Relaxed surfaces of BiLa4As3 (I4/mmm)

Miller indices refer to the conventional cell with roughly a = 6.3 Å, c = 12.5 Å. A slab's termination, or an adsorbate's site, needn't be the most stable one. Unless it was free, the lattice is the bulk crystal's, which may come from another functional.

A (001) slab (6 As, 2 Bi and 8 La atoms), relaxed in r2SCAN+rVV10 with the first 8 atoms held:
16
Lattice="6.3037 0 0 0 6.3037 0 0 0 25.1781" pbc="T T F"
Bi 0 0 11.078
La 3.152 0 11.078
La 0 3.152 11.078
As 3.152 3.152 11.078
La 3.152 3.152 14.1
As 3.152 0 14.218
As 0 3.152 14.218
La 0 0 14.335
La 0 0 7.898
As 3.152 0 7.996
As 0 3.152 7.996
La 3.152 3.152 8.087
La 3.152 0 17.225
La 0 3.152 17.225
As 0 0 17.288
Bi 3.152 3.152 17.612
